Relaxed surfaces of W31N48 (P-31m)

Miller indices refer to the conventional cell with roughly a = 10.1 Å, c = 10.2 Å. A slab's termination, or an adsorbate's site, needn't be the most stable one. Unless it was free, the lattice is the bulk crystal's, which may come from another functional.

A (0001) slab (96 N and 62 W atoms), relaxed in r2SCAN+rVV10 with the first 83 atoms held:
158
Lattice="9.9747 0 0 -4.9873 8.6383 0 0 0 34.7007" pbc="T T F"
W 0 0 12.36
W 4.987 0 12.36
W -2.494 4.319 12.36
W 2.494 4.319 12.36
N 1.602 0 13.58
N 6.603 0 13.602
N -0.801 1.387 13.58
N 4.186 1.401 13.585
N 1.686 2.92 13.602
N 6.668 2.924 13.585
N -0.879 4.326 13.585
N 4.108 4.313 13.585
N -3.302 5.719 13.602
N 1.681 5.714 13.585
N -0.802 7.237 13.585
N 4.186 7.251 13.58
W 3.26 0 14.85
W 8.275 0 14.903
W 0.85 1.472 14.903
W 5.846 1.489 14.853
W -1.63 2.824 14.85
W 3.354 2.831 14.853
W 0.775 4.32 14.853
W 5.762 4.318 14.853
W -1.634 5.807 14.853
W 3.357 5.815 14.85
W 0.858 7.15 14.853
W -4.137 7.166 14.903
N 1.658 0 16.019
N -0.829 1.436 16.019
N 4.158 7.203 16.019
N 6.596 0 16.136
N 4.189 1.397 16.116
N 1.689 2.926 16.136
N 6.67 2.929 16.116
N -0.885 4.327 16.116
N 4.103 4.311 16.116
N -3.298 5.712 16.136
N 1.682 5.709 16.116
N -0.798 7.241 16.116
W 4.987 0 17.35
W -2.494 4.319 17.35
W 2.494 4.319 17.35
N 3.379 0 18.564
N 5.785 1.397 18.585
N -1.689 2.926 18.564
N 3.305 2.929 18.585
N 0.885 4.327 18.585
N 5.872 4.311 18.585
N -1.682 5.709 18.585
N 3.298 5.712 18.564
N 0.798 7.241 18.585
N 8.317 0 18.682
N 0.829 1.436 18.682
N -4.158 7.203 18.682
W 1.7 0 19.797
W -0.85 1.472 19.797
W 4.129 1.489 19.848
W 6.621 2.831 19.848
W -0.775 4.32 19.848
W 4.212 4.318 19.848
W 1.634 5.807 19.848
W -0.858 7.15 19.848
W 4.137 7.166 19.797
W 6.714 0 19.851
W 1.63 2.824 19.851
W -3.357 5.815 19.851
N 3.371 0 21.098
N 8.373 0 21.12
N 0.801 1.387 21.12
N 5.789 1.401 21.116
N -1.686 2.92 21.098
N 3.306 2.924 21.116
N 0.879 4.326 21.116
N 5.867 4.313 21.116
N -1.681 5.714 21.116
N 3.302 5.719 21.098
N 0.802 7.237 21.116
N -4.186 7.251 21.12
W 0 0 22.34
W 4.987 0 22.34
W -2.494 4.319 22.34
W 2.494 4.319 22.34
W 2.462 4.317 7.72
W 7.449 4.321 7.72
N 3.319 2.859 8.48
N 8.304 2.862 8.48
N 0.772 4.32 8.477
N 5.759 4.318 8.477
N -1.668 5.78 8.48
N 3.317 5.776 8.48
N 3.344 0 8.656
N 8.33 0 8.652
N 0.82 1.433 8.657
N 5.809 1.434 8.664
N 0.821 7.205 8.664
N 5.808 7.205 8.657
W 1.702 0 9.811
W 6.692 0 9.814
W 4.147 1.438 9.803
W 9.134 1.439 9.799
W -0.841 7.2 9.803
W 4.147 7.199 9.799
W 1.605 2.786 9.853
W 6.593 2.788 9.856
W -0.773 4.32 9.855
W 4.215 4.318 9.855
W 1.606 5.85 9.856
W 6.592 5.853 9.853
N 3.388 0 11.121
N 8.373 0 11.115
N 0.79 1.392 11.124
N 5.779 1.392 11.133
N -1.692 2.937 11.08
N 3.294 2.935 11.082
N 0.891 4.317 11.092
N 5.878 4.321 11.092
N -1.693 5.704 11.082
N 3.296 5.701 11.08
N 0.792 7.246 11.133
N 5.777 7.246 11.124
N 1.611 0 23.564
N 6.584 0 23.606
N 4.187 1.382 23.604
N 9.178 1.375 23.58
N 1.702 2.944 23.573
N 6.678 2.923 23.555
N -0.904 4.32 23.571
N 4.083 4.318 23.571
N -3.285 5.695 23.573
N 1.691 5.715 23.555
N -0.8 7.256 23.604
N 4.191 7.263 23.58
W 3.232 0 24.832
W 5.864 1.518 24.83
W 0.876 7.12 24.83
W 8.304 0 24.878
W 0.866 1.476 24.9
W 8.33 2.829 24.898
W 3.33 2.872 24.871
W 0.782 4.331 24.896
W 5.77 4.307 24.896
W -1.658 5.766 24.871
W 3.342 5.81 24.898
W -4.121 7.162 24.9
N 1.631 0 26.019
N 9.14 1.413 26.011
N 1.689 2.893 26.004
N 6.665 2.906 26.011
N -0.852 4.335 26.002
N 4.135 4.303 26.002
N -3.299 5.745 26.004
N 1.677 5.732 26.011
N 4.153 7.225 26.011
N 6.68 0 26.215
N 4.14 1.469 26.214
N -0.847 7.169 26.214
W 4.985 0 26.944

A (0001) slab (96 N and 62 W atoms), relaxed in r2SCAN+rVV10 with the first 79 atoms held:
158
Lattice="9.9747 0 0 -4.9873 8.6383 0 0 0 33.4865" pbc="T T F"
W 0 0 12.36
W 4.987 0 12.36
W -2.494 4.319 12.36
W 2.494 4.319 12.36
N 1.602 0 13.58
N 6.603 0 13.602
N -0.801 1.387 13.58
N 4.186 1.401 13.585
N 1.686 2.92 13.602
N 6.668 2.924 13.585
N -0.879 4.326 13.585
N 4.108 4.313 13.585
N -3.302 5.719 13.602
N 1.681 5.714 13.585
N -0.802 7.237 13.585
N 4.186 7.251 13.58
W 3.26 0 14.85
W 8.275 0 14.903
W 0.85 1.472 14.903
W 5.846 1.489 14.853
W -1.63 2.824 14.85
W 3.354 2.831 14.853
W 0.775 4.32 14.853
W 5.762 4.318 14.853
W -1.634 5.807 14.853
W 3.357 5.815 14.85
W 0.858 7.15 14.853
W -4.137 7.166 14.903
N 1.658 0 16.019
N -0.829 1.436 16.019
N 4.158 7.203 16.019
N 6.596 0 16.136
N 4.189 1.397 16.116
N 1.689 2.926 16.136
N 6.67 2.929 16.116
N -0.885 4.327 16.116
N 4.103 4.311 16.116
N -3.298 5.712 16.136
N 1.682 5.709 16.116
N -0.798 7.241 16.116
W 4.987 0 17.35
W -2.494 4.319 17.35
W 2.494 4.319 17.35
N 3.379 0 18.564
N 5.785 1.397 18.585
N -1.689 2.926 18.564
N 3.305 2.929 18.585
N 0.885 4.327 18.585
N 5.872 4.311 18.585
N -1.682 5.709 18.585
N 3.298 5.712 18.564
N 0.798 7.241 18.585
N 8.317 0 18.682
N 0.829 1.436 18.682
N -4.158 7.203 18.682
W 1.7 0 19.797
W -0.85 1.472 19.797
W 4.129 1.489 19.848
W 6.621 2.831 19.848
W -0.775 4.32 19.848
W 4.212 4.318 19.848
W 1.634 5.807 19.848
W -0.858 7.15 19.848
W 4.137 7.166 19.797
W 6.714 0 19.851
W 1.63 2.824 19.851
W -3.357 5.815 19.851
N 3.371 0 21.098
N 8.373 0 21.12
N 0.801 1.387 21.12
N 5.789 1.401 21.116
N -1.686 2.92 21.098
N 3.306 2.924 21.116
N 0.879 4.326 21.116
N 5.867 4.313 21.116
N -1.681 5.714 21.116
N 3.302 5.719 21.098
N 0.802 7.237 21.116
N -4.186 7.251 21.12
W 5.026 0 7.641
W 2.474 4.286 7.641
W -2.513 4.353 7.641
N 3.34 0 8.457
N 5.846 1.463 8.464
N 3.331 2.843 8.464
N -1.67 2.893 8.457
N 0.797 4.307 8.464
N 5.784 4.331 8.464
N 3.317 5.746 8.457
N -1.656 5.795 8.464
N 0.859 7.175 8.464
N 8.311 0 8.606
N 0.832 1.441 8.606
N -4.155 7.197 8.606
W 1.654 0 9.75
W 6.729 0 9.835
W -0.827 1.432 9.75
W 4.127 1.482 9.819
W 1.623 2.811 9.835
W 6.628 2.833 9.819
W -0.78 4.315 9.819
W 4.207 4.323 9.819
W -3.364 5.827 9.835
W 1.64 5.805 9.819
W -0.86 7.157 9.819
W 4.161 7.206 9.75
N 3.379 0 11.059
N 8.378 0 11.082
N 0.798 1.383 11.082
N 5.785 1.39 11.084
N -1.69 2.927 11.059
N 3.299 2.933 11.084
N 0.891 4.323 11.084
N 5.878 4.315 11.084
N -1.688 5.705 11.084
N 3.298 5.712 11.059
N 0.798 7.248 11.084
N -4.189 7.256 11.082
W 0 0 22.349
W 4.975 0 22.385
W -2.487 4.308 22.385
W 2.5 4.33 22.385
N 1.595 0 23.577
N 6.58 0 23.573
N -0.798 1.382 23.577
N 4.184 1.386 23.57
N 1.697 2.94 23.573
N 6.683 2.93 23.57
N -0.892 4.316 23.57
N 4.095 4.322 23.57
N -3.29 5.698 23.573
N 1.696 5.708 23.57
N -0.804 7.253 23.57
N 4.19 7.257 23.577
W 3.272 0 24.898
W 8.268 0 24.899
W 0.853 1.478 24.899
W 5.841 1.48 24.899
W -1.636 2.834 24.898
W 3.348 2.84 24.899
W 0.785 4.32 24.899
W 5.773 4.318 24.899
W -1.639 5.798 24.899
W 3.351 5.805 24.898
W -4.134 7.16 24.899
W 0.853 7.159 24.899
N 1.627 0 26.002
N 6.611 0 25.997
N -0.813 1.409 26.002
N 4.172 1.409 25.996
N 1.682 2.913 25.997
N 6.669 2.908 25.996
N -0.865 4.317 25.996
N 4.122 4.321 25.996
N -3.305 5.725 25.997
N 1.681 5.73 25.996
N -0.816 7.229 25.996
N 4.174 7.229 26.002

A (10-11) slab (96 N and 62 W atoms), relaxed in r2SCAN+rVV10 with the first 59 atoms held:
158
Lattice="9.9747 0 0 4.9873 13.1995 0 0 0 27.7172" pbc="T T F"
N 1.686 2.802 11.699
N 6.668 2.785 11.691
N 5.785 9.394 11.696
N 10.804 9.493 11.73
W 2.494 0.946 11.944
W 7.481 0.946 11.944
W 4.987 7.546 11.944
N 9.146 5.6 12.159
N 4.189 5.698 12.193
N 8.289 12.291 12.19
N 13.281 12.307 12.198
W 8.344 3.808 12.443
W 9.125 10.36 12.433
W 3.354 3.805 12.451
W 4.129 10.409 12.453
N 4.108 1.876 12.741
N 3.379 8.464 12.739
N 9.095 1.868 12.751
N 8.317 8.553 12.816
N 5.789 11.311 13.349
N 6.67 4.696 13.352
N 11.664 4.713 13.362
N 10.776 11.305 13.363
W 11.675 9.396 13.546
W 5.762 2.832 13.575
W 10.75 2.831 13.577
W 6.714 9.437 13.581
N 1.681 0.959 13.8
N 6.673 0.97 13.816
N 5.785 7.565 13.809
N 10.804 7.613 13.902
N 4.103 3.791 14.397
N 9.09 3.781 14.408
N 8.373 10.397 14.412
N 13.346 10.38 14.397
W 3.357 1.85 14.705
W 8.341 1.858 14.701
W 9.125 8.433 14.659
W 4.129 8.46 14.705
N 8.285 6.549 14.951
N 3.305 6.563 14.967
N 9.174 13.15 14.96
N 14.16 13.162 14.952
W 2.494 4.72 15.21
W 7.481 4.72 15.21
W 4.987 11.319 15.21
W 9.975 11.319 15.21
N 1.682 2.877 15.453
N 6.677 2.89 15.469
N 5.789 9.477 15.468
N 10.776 9.489 15.461
W 0.858 0.979 15.716
W 6.621 7.582 15.72
W 11.605 7.589 15.716
W 5.837 1.006 15.762
N 10.859 5.648 16.024
N 5.872 5.658 16.012
N 11.576 12.242 16.009
N 6.603 12.259 16.023
N 0.715 0.207 7.421
N 3.795 2.799 7.599
N 8.88 2.759 7.564
N 8.741 9.411 7.634
N 3.836 9.421 7.695
W 9.185 0.983 8.174
W 4.147 1.081 8.296
W 3.44 7.726 8.328
N 8.269 12.257 8.338
N 4.303 5.697 8.355
N 9.296 5.784 8.417
W 8.389 7.692 8.386
N 13.132 12.268 8.366
W 7.579 10.375 8.748
W 9.996 3.591 8.832
W 4.941 3.741 8.783
N 6.638 8.453 8.811
N 11.647 8.47 8.755
W 12.522 10.339 8.801
N 5.834 1.88 8.882
W 1.593 0.039 9.173
N 0.763 1.95 9.184
W 6.568 0.072 9.279
W 5.88 6.704 9.339
N 6.645 4.744 9.45
N 11.593 4.755 9.439
W 10.871 6.751 9.424
N 5.851 11.304 9.439
N 10.832 11.297 9.446
N 3.285 0.959 10.048
N 8.285 0.976 10.068
N 4.148 7.624 10.103
N 9.148 7.681 10.054
W 3.318 5.656 10.265
W 8.316 5.713 10.334
W 9.172 12.257 10.269
W 14.159 12.277 10.277
N 4.209 3.762 10.522
N 9.152 3.808 10.52
N 8.274 10.348 10.503
N 13.266 10.369 10.521
N 0.865 0.008 11.133
N 11.639 6.546 11.124
N 5.839 0.006 11.163
N 6.641 6.614 11.22
W 5.879 4.687 11.434
W 10.833 4.717 11.444
W 6.603 11.292 11.419
W 11.589 11.289 11.444
N 4.155 1.855 16.53
N 9.168 1.859 16.634
N 3.323 8.468 16.645
N 8.303 8.46 16.63
W 8.242 0.012 16.84
W 4.224 6.616 16.836
W 9.199 6.613 16.842
W 3.302 0.064 16.859
N 8.337 4.728 17.045
N 9.13 11.341 17.049
N 14.132 11.33 17.049
N 3.311 4.728 17.059
N 1.627 0.95 17.698
N 6.628 0.9 17.674
N 5.87 7.539 17.693
N 10.857 7.528 17.702
W 6.638 5.614 17.931
N 5.681 3.651 17.994
W 11.622 5.61 17.982
W 5.818 12.22 17.959
W 10.785 12.27 17.95
N 10.832 3.654 18.149
N 6.632 10.233 18.13
N 11.628 10.267 18.144
W 7.471 8.384 18.535
W 12.439 8.389 18.531
W 10.064 1.785 18.556
N 9.121 13.133 18.748
N 9.139 0.03 18.789
N 3.361 6.6 18.805
N 8.31 6.593 18.809
W 4.135 4.723 18.894
W 9.085 4.697 18.901
W 8.299 11.412 18.93
W 13.256 11.435 18.937
N 8.365 2.922 19.327
N 4.038 9.604 19.337
N 9.04 9.575 19.348
W 6.579 3.482 19.563
N 5.855 5.267 19.866
W 5.751 10.137 19.861
W 10.751 10.138 19.874
N 6.646 11.887 19.942
W 1.661 3.656 19.972
N 10.684 5.331 19.976
N 11.75 11.82 20.079
N 3.525 3.52 20.22
N 10.725 2.06 20.308
N 6.724 8.643 20.289
N 11.706 8.626 20.29
